Relaxed structures from a DFT study of Si(OEt)4 adsorbed on bare amorphous InGaZnO4

They can include metastable forms and reference structures, such as a clean host or a free molecule. Learned potentials proposed many of the starting structures, and made any amorphous part.

A slab (C8Ga12H26In12O55SiZn12), relaxed in r2SCAN+rVV10 with the first 49 atoms held:
126
Lattice="10.829 0 0 0.3179 10.7511 0 0 0 35" pbc="T T F"
H 6.159 1.301 5.038
H 9.985 6.903 5
O 6.706 1.677 5.732
H 1.831 8.44 5.737
O 10.09 6.826 5.95
O 8.868 9.608 6.05
H 6.772 5.285 6.134
O 2.513 8.651 6.381
H 3.297 10.146 6.561
Zn 3.717 7.121 6.902
Zn 6.086 3.032 7.03
O 6.423 4.947 6.963
O 2.601 5.678 7.016
In 7.698 0.346 7.124
Zn 0.766 6.134 7.088
Ga 9.493 8.29 7.071
O 3.888 10.652 7.162
O 5.386 7.717 7.442
O 4.489 2.702 8.114
O 0.259 7.92 8.051
O 1.716 3.176 8.243
Zn 1.709 9.127 8.236
Ga 4.83 9.322 8.173
O 7.258 2.042 8.269
In 2.622 1.39 8.402
H 9.552 5.044 8.396
O 10.501 5.272 8.447
O 6.345 10.305 8.376
O 8.415 7.617 8.45
In 3.377 4.463 8.578
In 6.727 6.307 8.645
O 9.246 10.389 8.787
O 0.994 0.127 8.881
O 3.435 8.629 9.243
In 5.629 1.426 9.6
O 8.09 4.944 9.619
O 4.987 5.459 9.582
Ga 10.218 0.599 9.681
O 9.913 2.411 9.734
Zn 8.079 2.971 9.749
In 10.23 7.105 9.838
In 7.68 9.351 9.783
In 0.573 3.853 9.89
O 3.678 0.929 10.12
O 2.184 5.177 10.183
Zn 4.381 7.154 10.381
O 6.287 7.765 10.385
O 6.467 2.804 10.964
Zn 2.419 8.977 10.968
O 6.531 0.067 10.949
O 0.591 8.442 10.977
O 10.429 5.524 11.195
O 8.811 8.298 11.238
Zn 5.713 4.572 11.285
O 1.524 2.467 11.421
Ga 8.702 4.979 11.426
O 10.009 0.306 11.528
Ga 2.953 1.266 11.809
O 3.227 7.298 11.92
Ga 7.121 7.525 12.132
Ga 10.202 9.286 12.099
In 2.397 5.357 12.225
O 7.172 5.669 12.17
O 9.037 3.394 12.316
O 2.907 10.247 12.286
In 6.484 1.226 12.594
O 4.297 4.567 12.614
In 10.692 2.016 12.653
O 4.406 1.681 12.889
O 5.788 8.368 13.267
Zn 3.904 8.474 13.345
O 8.272 7.809 13.656
Ga 4.753 3.276 13.847
O 1.263 4.616 13.802
O 7.738 10.565 13.792
O 10.733 9.57 13.87
O 1.449 1.479 13.999
O 6.591 2.884 13.959
Zn 1.908 10.382 13.99
Ga 8.338 3.341 14.062
O 9.481 1.944 14.439
Ga 6.999 9.023 14.498
Zn 9.072 0.097 14.73
O 2.589 8.743 14.706
Zn 0.889 8.066 14.811
O 8.935 4.893 14.881
Ga 8.746 6.743 15.035
In 2.038 3.02 15.228
Ga 10.845 4.96 15.176
O 10.573 6.78 15.406
O 3.984 3.314 15.451
H 5.847 0.921 15.573
H 3.998 10.464 16.035
O 7.667 7.745 16.122
H 0.462 0.206 16.235
O 6.583 9.743 16.202
O 0.607 3.816 16.404
C 5.715 0.296 16.46
O 8.995 10.262 16.644
C 4.258 0.178 16.84
H 3.861 1.177 17.035
Si 7.981 8.967 17.229
C 0.522 10.569 17.229
H 6.293 0.744 17.27
H 0.684 9.49 17.268
H 9.427 1.228 17.487
C 9.601 0.152 17.567
H 9.012 6.185 17.666
H 4.466 10.311 17.733
H 0.882 0.296 17.94
O 9.3 8.219 17.976
H 0.595 6.65 18.105
C 9.318 6.89 18.454
O 7.062 9.35 18.534
H 9.676 10.574 18.578
C 10.713 6.545 18.926
H 10.757 5.513 19.277
H 8.596 6.76 19.273
H 11.017 7.209 19.738
C 7.364 9.214 19.915
H 6.406 7.294 20.132
H 8.385 8.848 20.052
H 5.347 8.673 20.439
H 7.305 10.213 20.361
C 6.36 8.291 20.573
H 6.561 8.207 21.642

A slab (C8Ga12H26In12O55SiZn12), relaxed in r2SCAN+rVV10 with the first 49 atoms held:
126
Lattice="10.829 0 0 0.3179 10.7511 0 0 0 35" pbc="T T F"
H 6.159 1.301 5.038
H 9.985 6.903 5
O 6.706 1.677 5.732
H 1.831 8.44 5.737
O 10.09 6.826 5.95
O 8.868 9.608 6.05
H 6.772 5.285 6.134
O 2.513 8.651 6.381
H 3.297 10.146 6.561
Zn 3.717 7.121 6.902
Zn 6.086 3.032 7.03
O 6.423 4.947 6.963
O 2.601 5.678 7.016
In 7.698 0.346 7.124
Zn 0.766 6.134 7.088
Ga 9.493 8.29 7.071
O 3.888 10.652 7.162
O 5.386 7.717 7.442
O 4.489 2.702 8.114
O 0.259 7.92 8.051
O 1.716 3.176 8.243
Zn 1.709 9.127 8.236
Ga 4.83 9.322 8.173
O 7.258 2.042 8.269
In 2.622 1.39 8.402
H 9.552 5.044 8.396
O 10.501 5.272 8.447
O 6.345 10.305 8.376
O 8.415 7.617 8.45
In 3.377 4.463 8.578
In 6.727 6.307 8.645
O 9.246 10.389 8.787
O 0.994 0.127 8.881
O 3.435 8.629 9.243
In 5.629 1.426 9.6
O 8.09 4.944 9.619
O 4.987 5.459 9.582
Ga 10.218 0.599 9.681
O 9.913 2.411 9.734
Zn 8.079 2.971 9.749
In 10.23 7.105 9.838
In 7.68 9.351 9.783
In 0.573 3.853 9.89
O 3.678 0.929 10.12
O 2.184 5.177 10.183
Zn 4.381 7.154 10.381
O 6.287 7.765 10.385
O 6.467 2.804 10.964
Zn 2.419 8.977 10.968
O 0.573 8.466 10.939
O 6.553 0.077 10.95
O 10.426 5.539 11.199
Zn 5.725 4.581 11.29
O 1.523 2.468 11.409
Ga 8.702 4.984 11.434
O 8.764 8.312 11.35
O 10.004 0.313 11.515
Ga 2.946 1.271 11.813
O 3.217 7.31 11.906
Ga 10.214 9.306 12.085
In 2.411 5.367 12.22
O 7.181 5.694 12.179
Ga 7.099 7.541 12.179
O 9.024 3.362 12.259
O 2.889 10.251 12.292
In 6.461 1.275 12.573
In 10.699 2.008 12.638
O 4.314 4.6 12.621
O 4.39 1.715 12.885
O 5.743 8.49 13.202
Zn 3.85 8.508 13.327
O 1.296 4.644 13.794
O 10.733 9.58 13.838
O 6.589 2.936 13.934
Ga 4.754 3.308 13.86
O 8.111 7.802 13.904
O 7.659 10.724 13.897
O 1.47 1.484 13.988
Ga 8.354 3.307 14.021
Zn 1.865 10.38 13.997
O 9.488 1.902 14.389
Ga 6.96 9.156 14.421
O 9.005 4.848 14.749
O 2.511 8.708 14.688
Zn 9.1 0.081 14.8
Zn 0.781 8.065 14.819
Ga 10.858 4.996 15.14
H 4.075 0.2 15.185
In 2.038 3.035 15.226
Ga 8.623 6.637 15.205
O 3.988 3.311 15.464
O 10.489 6.785 15.468
H 7.149 1.649 16.078
H 4.486 8.62 16.175
O 6.378 9.447 16.215
C 4.03 0.032 16.268
O 8.913 9.746 16.296
O 0.617 3.856 16.381
O 7.394 6.791 16.484
H 2.979 0.017 16.567
C 4.982 9.468 16.647
H 4.525 0.874 16.753
H 8.805 3.298 16.988
C 7.239 1.819 17.158
H 9.39 1.671 17.269
Si 7.67 9.876 17.27
H 6.436 2.509 17.432
H 7.026 4.953 17.36
C 8.594 2.373 17.525
C 7.381 5.957 17.633
H 9.474 5.358 17.708
H 4.994 9.31 17.726
O 6.995 0.594 17.864
C 8.729 5.872 18.322
H 6.645 6.388 18.318
H 9.096 6.875 18.543
O 7.549 8.885 18.538
H 8.646 2.582 18.595
H 8.648 5.31 19.256
C 7.742 9.264 19.904
H 8.404 10.133 19.966
H 5.94 10.422 20.092
H 8.24 8.421 20.389
H 5.751 8.7 20.491
C 6.416 9.562 20.566
H 6.564 9.791 21.624

A slab (C8Ga12H26In12O55SiZn12), relaxed in r2SCAN+rVV10 with the first 49 atoms held:
126
Lattice="10.829 0 0 0.3179 10.7511 0 0 0 35" pbc="T T F"
H 6.159 1.301 5.038
H 9.985 6.903 5
O 6.706 1.677 5.732
H 1.831 8.44 5.737
O 10.09 6.826 5.95
O 8.868 9.608 6.05
H 6.772 5.285 6.134
O 2.513 8.651 6.381
H 3.297 10.146 6.561
Zn 3.717 7.121 6.902
Zn 6.086 3.032 7.03
O 6.423 4.947 6.963
O 2.601 5.678 7.016
In 7.698 0.346 7.124
Zn 0.766 6.134 7.088
Ga 9.493 8.29 7.071
O 3.888 10.652 7.162
O 5.386 7.717 7.442
O 4.489 2.702 8.114
O 0.259 7.92 8.051
O 1.716 3.176 8.243
Zn 1.709 9.127 8.236
Ga 4.83 9.322 8.173
O 7.258 2.042 8.269
In 2.622 1.39 8.402
H 9.552 5.044 8.396
O 10.501 5.272 8.447
O 6.345 10.305 8.376
O 8.415 7.617 8.45
In 3.377 4.463 8.578
In 6.727 6.307 8.645
O 9.246 10.389 8.787
O 0.994 0.127 8.881
O 3.435 8.629 9.243
In 5.629 1.426 9.6
O 8.09 4.944 9.619
O 4.987 5.459 9.582
Ga 10.218 0.599 9.681
O 9.913 2.411 9.734
Zn 8.079 2.971 9.749
In 10.23 7.105 9.838
In 7.68 9.351 9.783
In 0.573 3.853 9.89
O 3.678 0.929 10.12
O 2.184 5.177 10.183
Zn 4.381 7.154 10.381
O 6.287 7.765 10.385
O 6.467 2.804 10.964
Zn 2.419 8.977 10.968
O 6.566 0.066 11.008
O 0.615 8.404 11
O 10.429 5.529 11.194
O 8.835 8.3 11.181
O 1.517 2.449 11.337
Zn 5.69 4.553 11.282
Ga 8.688 5.022 11.408
O 10.002 0.271 11.531
Ga 2.923 1.255 11.817
O 3.251 7.296 11.925
Ga 7.132 7.521 12.113
Ga 10.225 9.236 12.11
O 8.98 3.413 12.241
In 2.368 5.384 12.23
O 7.144 5.668 12.165
O 2.952 10.219 12.285
In 10.664 2.068 12.548
O 4.264 4.564 12.601
In 6.431 1.176 12.676
O 4.374 1.674 12.908
O 5.853 8.423 13.265
Zn 3.946 8.475 13.336
O 8.404 7.799 13.536
O 1.175 4.575 13.743
O 1.449 1.456 13.827
Ga 4.691 3.286 13.85
O 10.727 9.568 13.895
O 6.541 2.879 13.973
Ga 8.281 3.399 13.98
Zn 1.885 10.343 13.959
O 7.609 10.665 14.224
O 9.477 2.032 14.328
Ga 7.155 8.918 14.502
Zn 9.183 0.184 14.625
O 2.584 8.696 14.668
O 8.854 4.93 14.839
Zn 0.869 8.101 15.034
Ga 10.764 4.96 15.109
Ga 8.662 6.804 15.075
H 3.925 0.083 15.168
In 1.91 2.925 15.18
O 3.844 3.368 15.417
O 10.5 6.759 15.455
O 7.561 7.938 16.005
C 4.052 0.28 16.237
H 7.345 1.565 16.155
H 4.2 1.355 16.363
O 0.524 3.811 16.354
O 1.62 0.359 16.61
H 5.278 10.515 16.567
O 9.758 0.253 16.671
H 3.121 9.419 16.88
C 3.214 10.494 17.034
C 7.759 1.571 17.165
H 1.814 6.405 17.212
O 0.698 8.855 17.167
H 8.262 10.152 17.208
H 8.406 2.441 17.285
Si 0.638 10.474 17.381
C 8.512 0.3 17.467
H 6.921 1.659 17.86
H 10.413 7.304 17.92
H 3.345 10.707 18.1
C 1.686 6.889 18.182
C 0.505 7.825 18.178
H 10.659 2.693 18.259
H 2.607 7.414 18.44
H 8.796 0.247 18.518
H 1.519 6.096 18.913
O 0.341 0.038 18.963
H 0.385 8.322 19.142
H 1.801 1.497 19.178
C 10.694 2.421 19.318
C 0.804 1.264 19.566
H 9.69 2.194 19.68
H 0.228 3.298 19.859
H 0.897 1.044 20.631

A slab (C8Ga12H26In12O55SiZn12), relaxed in r2SCAN+rVV10 with the first 49 atoms held:
126
Lattice="10.829 0 0 0.3179 10.7511 0 0 0 35" pbc="T T F"
H 6.159 1.301 5.038
H 9.985 6.903 5
O 6.706 1.677 5.732
H 1.831 8.44 5.737
O 10.09 6.826 5.95
O 8.868 9.608 6.05
H 6.772 5.285 6.134
O 2.513 8.651 6.381
H 3.297 10.146 6.561
Zn 3.717 7.121 6.902
Zn 6.086 3.032 7.03
O 6.423 4.947 6.963
O 2.601 5.678 7.016
In 7.698 0.346 7.124
Zn 0.766 6.134 7.088
Ga 9.493 8.29 7.071
O 3.888 10.652 7.162
O 5.386 7.717 7.442
O 4.489 2.702 8.114
O 0.259 7.92 8.051
O 1.716 3.176 8.243
Zn 1.709 9.127 8.236
Ga 4.83 9.322 8.173
O 7.258 2.042 8.269
In 2.622 1.39 8.402
H 9.552 5.044 8.396
O 10.501 5.272 8.447
O 6.345 10.305 8.376
O 8.415 7.617 8.45
In 3.377 4.463 8.578
In 6.727 6.307 8.645
O 9.246 10.389 8.787
O 0.994 0.127 8.881
O 3.435 8.629 9.243
In 5.629 1.426 9.6
O 8.09 4.944 9.619
O 4.987 5.459 9.582
Ga 10.218 0.599 9.681
O 9.913 2.411 9.734
Zn 8.079 2.971 9.749
In 10.23 7.105 9.838
In 7.68 9.351 9.783
In 0.573 3.853 9.89
O 3.678 0.929 10.12
O 2.184 5.177 10.183
Zn 4.381 7.154 10.381
O 6.287 7.765 10.385
O 6.467 2.804 10.964
Zn 2.419 8.977 10.968
O 6.545 0.073 10.961
O 0.601 8.43 10.986
O 10.428 5.519 11.193
O 8.825 8.297 11.204
Zn 5.695 4.562 11.287
O 1.516 2.469 11.435
Ga 8.7 4.974 11.428
O 10.003 0.299 11.527
Ga 2.953 1.271 11.808
O 3.232 7.303 11.92
Ga 7.119 7.497 12.112
Ga 10.204 9.275 12.096
In 2.387 5.37 12.226
O 7.156 5.645 12.156
O 9.043 3.405 12.344
O 2.906 10.252 12.29
In 6.5 1.233 12.609
O 4.28 4.562 12.621
In 10.674 2.004 12.661
O 4.413 1.682 12.882
O 5.794 8.347 13.249
Zn 3.911 8.483 13.34
O 8.307 7.778 13.575
O 1.261 4.689 13.836
Ga 4.751 3.273 13.852
O 10.737 9.572 13.865
O 7.713 10.588 13.874
O 1.435 1.493 14.013
O 6.593 2.901 13.964
Zn 1.914 10.396 13.999
Ga 8.34 3.369 14.091
O 9.454 1.936 14.449
Ga 7.011 9.002 14.468
O 2.592 8.748 14.704
Zn 9.081 0.075 14.772
Zn 0.889 8.073 14.805
O 8.916 4.952 14.901
Ga 8.756 6.83 15.042
H 4.882 0.423 15.149
In 2.02 3.059 15.22
Ga 10.823 5.004 15.207
O 3.973 3.285 15.454
O 10.565 6.827 15.489
O 7.736 8.027 16.002
O 6.264 9.736 16.147
C 5.155 0.202 16.186
H 0.217 0.688 16.201
O 0.581 3.826 16.402
H 5.769 1.019 16.56
H 3.611 9.954 16.602
O 9.067 10.051 16.652
H 3.347 0.932 17.04
H 0.91 9.868 16.983
C 4.233 10.749 17.02
C 0.154 0.108 17.131
Si 7.599 9.29 17.244
H 6.251 6.293 17.255
C 9.559 0.022 17.622
H 8.727 6.535 17.735
H 9.133 1.015 17.77
H 0.761 0.636 17.869
H 4.491 10.495 18.049
C 6.674 6.051 18.231
H 6.852 4.974 18.272
O 7.236 10.569 18.264
C 7.961 6.811 18.472
O 7.763 8.216 18.488
H 9.825 10.235 18.569
H 5.937 6.306 18.995
H 8.372 6.552 19.452
C 6.714 10.535 19.578
H 5.712 0.635 19.673
H 6.134 9.62 19.741
H 8.082 0.792 20.468
H 8.464 9.771 20.574
C 7.806 10.639 20.623
H 7.371 10.685 21.624

A slab (C8Ga12H26In12O55SiZn12), relaxed in r2SCAN+rVV10 with the first 49 atoms held:
126
Lattice="10.829 0 0 0.3179 10.7511 0 0 0 35" pbc="T T F"
H 6.159 1.301 5.038
H 9.985 6.903 5
O 6.706 1.677 5.732
H 1.831 8.44 5.737
O 10.09 6.826 5.95
O 8.868 9.608 6.05
H 6.772 5.285 6.134
O 2.513 8.651 6.381
H 3.297 10.146 6.561
Zn 3.717 7.121 6.902
Zn 6.086 3.032 7.03
O 6.423 4.947 6.963
O 2.601 5.678 7.016
In 7.698 0.346 7.124
Zn 0.766 6.134 7.088
Ga 9.493 8.29 7.071
O 3.888 10.652 7.162
O 5.386 7.717 7.442
O 4.489 2.702 8.114
O 0.259 7.92 8.051
O 1.716 3.176 8.243
Zn 1.709 9.127 8.236
Ga 4.83 9.322 8.173
O 7.258 2.042 8.269
In 2.622 1.39 8.402
H 9.552 5.044 8.396
O 10.501 5.272 8.447
O 6.345 10.305 8.376
O 8.415 7.617 8.45
In 3.377 4.463 8.578
In 6.727 6.307 8.645
O 9.246 10.389 8.787
O 0.994 0.127 8.881
O 3.435 8.629 9.243
In 5.629 1.426 9.6
O 8.09 4.944 9.619
O 4.987 5.459 9.582
Ga 10.218 0.599 9.681
O 9.913 2.411 9.734
Zn 8.079 2.971 9.749
In 10.23 7.105 9.838
In 7.68 9.351 9.783
In 0.573 3.853 9.89
O 3.678 0.929 10.12
O 2.184 5.177 10.183
Zn 4.381 7.154 10.381
O 6.287 7.765 10.385
O 6.467 2.804 10.964
Zn 2.419 8.977 10.968
O 6.562 0.085 10.944
O 0.572 8.465 10.946
O 10.424 5.537 11.198
Zn 5.727 4.583 11.284
O 1.528 2.477 11.409
Ga 8.698 4.989 11.435
O 8.767 8.312 11.355
O 10.01 0.317 11.523
Ga 2.945 1.268 11.809
O 3.21 7.305 11.909
Ga 10.214 9.308 12.09
In 2.402 5.36 12.22
O 7.177 5.699 12.179
Ga 7.107 7.55 12.182
O 9.011 3.369 12.268
O 2.878 10.255 12.284
In 6.472 1.267 12.576
In 10.695 2.034 12.629
O 4.31 4.596 12.609
O 4.394 1.702 12.881
O 5.746 8.526 13.135
Zn 3.872 8.502 13.324
Ga 4.745 3.298 13.84
O 1.261 4.622 13.778
O 7.715 10.675 13.842
O 6.579 2.921 13.944
O 8.069 7.8 13.931
O 10.735 9.563 13.855
O 1.453 1.477 13.98
Ga 8.339 3.319 14.034
Zn 1.897 10.383 14.006
O 9.498 1.937 14.404
Ga 6.885 9.164 14.434
Zn 9.108 0.098 14.699
O 2.56 8.729 14.694
O 8.972 4.865 14.767
Zn 0.87 8.02 14.76
Ga 10.831 4.979 15.146
H 6.104 5.741 15.1
In 2.008 3.03 15.208
Ga 8.649 6.664 15.221
O 3.951 3.34 15.431
O 10.528 6.791 15.4
H 5.295 7.147 15.833
C 5.675 6.142 16.032
H 5.472 1.325 16.123
O 6.456 9.48 16.155
H 0.225 0.587 16.308
H 4.837 5.491 16.293
O 0.602 3.844 16.383
O 9.057 9.932 16.502
H 6.286 2.715 16.835
O 7.878 6.91 16.81
H 10.812 8.936 16.898
C 5.89 1.72 17.051
C 6.716 6.171 17.14
Si 7.51 10.073 17.203
C 10.742 0.303 17.321
C 10.252 9.78 17.316
H 6.991 5.141 17.411
O 6.996 0.909 17.468
H 10.17 1.14 17.724
H 4.054 2.49 17.827
H 0.815 0.168 17.921
H 6.288 6.642 18.032
C 4.833 1.789 18.129
H 4.381 0.807 18.295
H 9.938 9.486 18.316
O 7.584 9.303 18.622
H 5.266 2.136 19.07
H 6.425 10.574 19.786
H 8.468 0.605 19.938
C 7.242 9.856 19.895
H 6.882 9.023 20.503
C 8.437 10.518 20.545
H 9.253 9.804 20.672
H 7.848 0.151 21.53

A slab (C8Ga12H26In12O55SiZn12), relaxed in r2SCAN+rVV10 with the first 49 atoms held:
126
Lattice="10.829 0 0 0.3179 10.7511 0 0 0 35" pbc="T T F"
H 6.159 1.301 5.038
H 9.985 6.903 5
O 6.706 1.677 5.732
H 1.831 8.44 5.737
O 10.09 6.826 5.95
O 8.868 9.608 6.05
H 6.772 5.285 6.134
O 2.513 8.651 6.381
H 3.297 10.146 6.561
Zn 3.717 7.121 6.902
Zn 6.086 3.032 7.03
O 6.423 4.947 6.963
O 2.601 5.678 7.016
In 7.698 0.346 7.124
Zn 0.766 6.134 7.088
Ga 9.493 8.29 7.071
O 3.888 10.652 7.162
O 5.386 7.717 7.442
O 4.489 2.702 8.114
O 0.259 7.92 8.051
O 1.716 3.176 8.243
Zn 1.709 9.127 8.236
Ga 4.83 9.322 8.173
O 7.258 2.042 8.269
In 2.622 1.39 8.402
H 9.552 5.044 8.396
O 10.501 5.272 8.447
O 6.345 10.305 8.376
O 8.415 7.617 8.45
In 3.377 4.463 8.578
In 6.727 6.307 8.645
O 9.246 10.389 8.787
O 0.994 0.127 8.881
O 3.435 8.629 9.243
In 5.629 1.426 9.6
O 8.09 4.944 9.619
O 4.987 5.459 9.582
Ga 10.218 0.599 9.681
O 9.913 2.411 9.734
Zn 8.079 2.971 9.749
In 10.23 7.105 9.838
In 7.68 9.351 9.783
In 0.573 3.853 9.89
O 3.678 0.929 10.12
O 2.184 5.177 10.183
Zn 4.381 7.154 10.381
O 6.287 7.765 10.385
O 6.467 2.804 10.964
Zn 2.419 8.977 10.968
O 6.56 0.083 10.942
O 0.573 8.46 10.945
O 10.423 5.536 11.2
Zn 5.722 4.581 11.29
O 1.532 2.485 11.418
Ga 8.695 4.992 11.435
O 8.764 8.311 11.355
O 10.012 0.312 11.522
Ga 2.943 1.263 11.808
O 3.22 7.308 11.912
Ga 10.214 9.302 12.087
O 8.996 3.347 12.227
In 2.408 5.367 12.221
O 7.173 5.704 12.181
Ga 7.101 7.558 12.186
O 2.866 10.256 12.288
In 6.463 1.269 12.57
In 10.695 2.03 12.622
O 4.307 4.585 12.619
O 4.392 1.696 12.876
O 5.742 8.537 13.156
Zn 3.859 8.486 13.351
Ga 4.735 3.282 13.85
O 1.295 4.679 13.814
O 7.709 10.684 13.834
O 6.575 2.921 13.946
O 8.08 7.803 13.933
O 10.719 9.563 13.854
O 1.44 1.476 13.991
Ga 8.335 3.32 13.997
Zn 1.881 10.378 14.008
O 9.503 1.958 14.397
Ga 6.903 9.17 14.443
Zn 9.107 0.121 14.664
O 9.01 4.876 14.652
H 5.643 6.244 14.715
O 2.51 8.707 14.691
Zn 0.799 8.031 14.819
In 1.998 3.034 15.221
Ga 10.831 5.015 15.15
Ga 8.585 6.616 15.213
O 3.953 3.268 15.447
O 10.454 6.809 15.494
C 5.325 6.27 15.765
H 4.428 5.652 15.852
H 5.081 7.301 16.035
O 6.624 9.443 16.197
H 5.709 1.338 16.432
O 0.58 3.855 16.376
H 6.655 4.694 16.385
O 9.173 10.132 16.525
C 6.419 5.731 16.674
O 7.584 6.536 16.69
H 0.38 9.891 16.661
H 10.366 1.6 16.948
H 7.121 2.318 16.859
C 6.312 1.698 17.271
Si 7.67 9.943 17.301
C 10.398 10.232 17.319
H 4.978 3.31 17.699
H 6.051 5.69 17.705
C 10.319 0.896 17.783
O 6.899 0.593 17.97
H 10.31 9.523 18.142
C 5.465 2.493 18.232
H 0.438 0.947 18.323
H 9.526 1.217 18.459
O 8.027 8.925 18.493
H 6.153 8.044 18.619
H 4.692 1.854 18.663
H 6.073 2.894 19.044
C 7.059 8.162 19.223
H 7.489 7.168 19.359
H 6.329 9.819 20.391
C 6.753 8.826 20.546
H 6.038 8.226 21.112
H 7.662 8.93 21.14

A slab (C8Ga12H26In12O55SiZn12), relaxed in r2SCAN+rVV10 with the first 49 atoms held:
126
Lattice="10.829 0 0 0.3179 10.7511 0 0 0 35" pbc="T T F"
H 6.159 1.301 5.038
H 9.985 6.903 5
O 6.706 1.677 5.732
H 1.831 8.44 5.737
O 10.09 6.826 5.95
O 8.868 9.608 6.05
H 6.772 5.285 6.134
O 2.513 8.651 6.381
H 3.297 10.146 6.561
Zn 3.717 7.121 6.902
Zn 6.086 3.032 7.03
O 6.423 4.947 6.963
O 2.601 5.678 7.016
In 7.698 0.346 7.124
Zn 0.766 6.134 7.088
Ga 9.493 8.29 7.071
O 3.888 10.652 7.162
O 5.386 7.717 7.442
O 4.489 2.702 8.114
O 0.259 7.92 8.051
O 1.716 3.176 8.243
Zn 1.709 9.127 8.236
Ga 4.83 9.322 8.173
O 7.258 2.042 8.269
In 2.622 1.39 8.402
H 9.552 5.044 8.396
O 10.501 5.272 8.447
O 6.345 10.305 8.376
O 8.415 7.617 8.45
In 3.377 4.463 8.578
In 6.727 6.307 8.645
O 9.246 10.389 8.787
O 0.994 0.127 8.881
O 3.435 8.629 9.243
In 5.629 1.426 9.6
O 8.09 4.944 9.619
O 4.987 5.459 9.582
Ga 10.218 0.599 9.681
O 9.913 2.411 9.734
Zn 8.079 2.971 9.749
In 10.23 7.105 9.838
In 7.68 9.351 9.783
In 0.573 3.853 9.89
O 3.678 0.929 10.12
O 2.184 5.177 10.183
Zn 4.381 7.154 10.381
O 6.287 7.765 10.385
O 6.467 2.804 10.964
Zn 2.419 8.977 10.968
O 6.593 0.09 10.982
O 0.616 8.413 11.019
O 10.44 5.516 11.183
O 8.855 8.287 11.153
O 1.505 2.39 11.325
Zn 5.724 4.576 11.288
Ga 8.706 4.996 11.412
O 9.986 0.26 11.519
Ga 2.946 1.252 11.852
O 3.269 7.334 11.931
Ga 7.258 7.554 12.106
In 2.379 5.42 12.207
O 7.19 5.7 12.179
Ga 10.205 9.222 12.158
O 8.989 3.394 12.269
O 2.999 10.143 12.418
In 6.535 1.232 12.643
In 10.643 2.02 12.564
O 4.263 4.543 12.575
O 4.444 1.648 12.867
Zn 4.183 8.604 13.086
O 6.04 8.553 13.139
O 8.527 7.921 13.551
O 1.519 1.531 13.806
Ga 4.729 3.25 13.813
O 1.21 4.745 13.765
O 10.777 9.685 13.856
O 6.598 2.953 13.954
Ga 8.348 3.482 14.043
Zn 1.788 10.396 13.966
O 7.371 0.015 14.16
O 9.549 2.12 14.426
H 3.431 5.753 14.541
H 5.865 5.892 14.542
Ga 7.185 9.053 14.513
O 8.949 5.063 14.805
Zn 9.158 0.318 14.875
O 3.816 7.725 14.959
In 1.882 3.071 15.123
Ga 8.685 6.92 15.108
Ga 10.851 5.211 15.171
C 3.917 6.314 15.332
O 3.855 3.253 15.367
C 5.348 5.893 15.508
O 10.497 6.967 15.61
Zn 0.274 8.745 15.648
O 2.108 9.531 15.707
O 4.802 9.915 15.789
H 5.366 4.886 15.927
H 4.317 1.223 16.006
O 7.5 8.002 15.971
Si 3.544 8.907 16.083
H 3.334 6.172 16.245
H 5.88 6.573 16.172
H 6.689 0.682 16.341
O 0.626 4.024 16.363
O 9.975 10.094 16.447
C 4.588 0.36 16.617
H 10.525 1.863 17.055
C 5.988 0.503 17.159
H 3.865 0.282 17.439
H 0.995 0.683 17.364
O 3.508 8.349 17.593
C 10.854 1.052 17.712
H 6.621 10.36 17.7
C 10.166 10.671 17.736
H 6.026 1.36 17.834
H 5.575 8.089 17.782
H 8.879 0.283 18.099
H 4.467 5.903 18.296
C 4.669 8.05 18.397
H 10.491 9.879 18.42
H 0.158 1.478 18.709
C 4.504 6.696 19.043
H 4.741 8.834 19.156
H 3.585 6.661 19.63
H 5.349 6.499 19.705

The free adsorbate (C8H20O4Si), relaxed in r2SCAN+rVV10:
33
C8H20O4Si
Si 0.186 0.148 0.037
C -2.249 0.038 3.154
C -0.898 0.179 2.495
O -1.063 0.089 1.078
H -2.698 -0.924 2.906
H -2.921 0.828 2.816
H -2.151 0.107 4.238
H -0.218 -0.611 2.835
H -0.44 1.142 2.743
C 1.871 -3.425 -0.159
C 0.743 -2.446 -0.376
O 1.155 -1.155 0.079
H 1.581 -4.42 -0.501
H 2.758 -3.113 -0.712
H 2.129 -3.484 0.899
H 0.477 -2.385 -1.436
H -0.152 -2.759 0.175
C -2.821 0.488 -1.839
C -1.466 1.158 -1.819
O -0.448 0.221 -1.456
H -2.818 -0.353 -2.533
H -3.074 0.119 -0.845
H -3.59 1.196 -2.156
H -1.206 1.543 -2.808
H -1.466 2.005 -1.123
C 2.365 2.266 -1.432
C 2.401 1.697 -0.029
O 1.088 1.428 0.464
H 1.758 3.172 -1.461
H 3.375 2.516 -1.763
H 1.942 1.545 -2.133
H 2.997 0.779 0.002
H 2.848 2.413 0.664
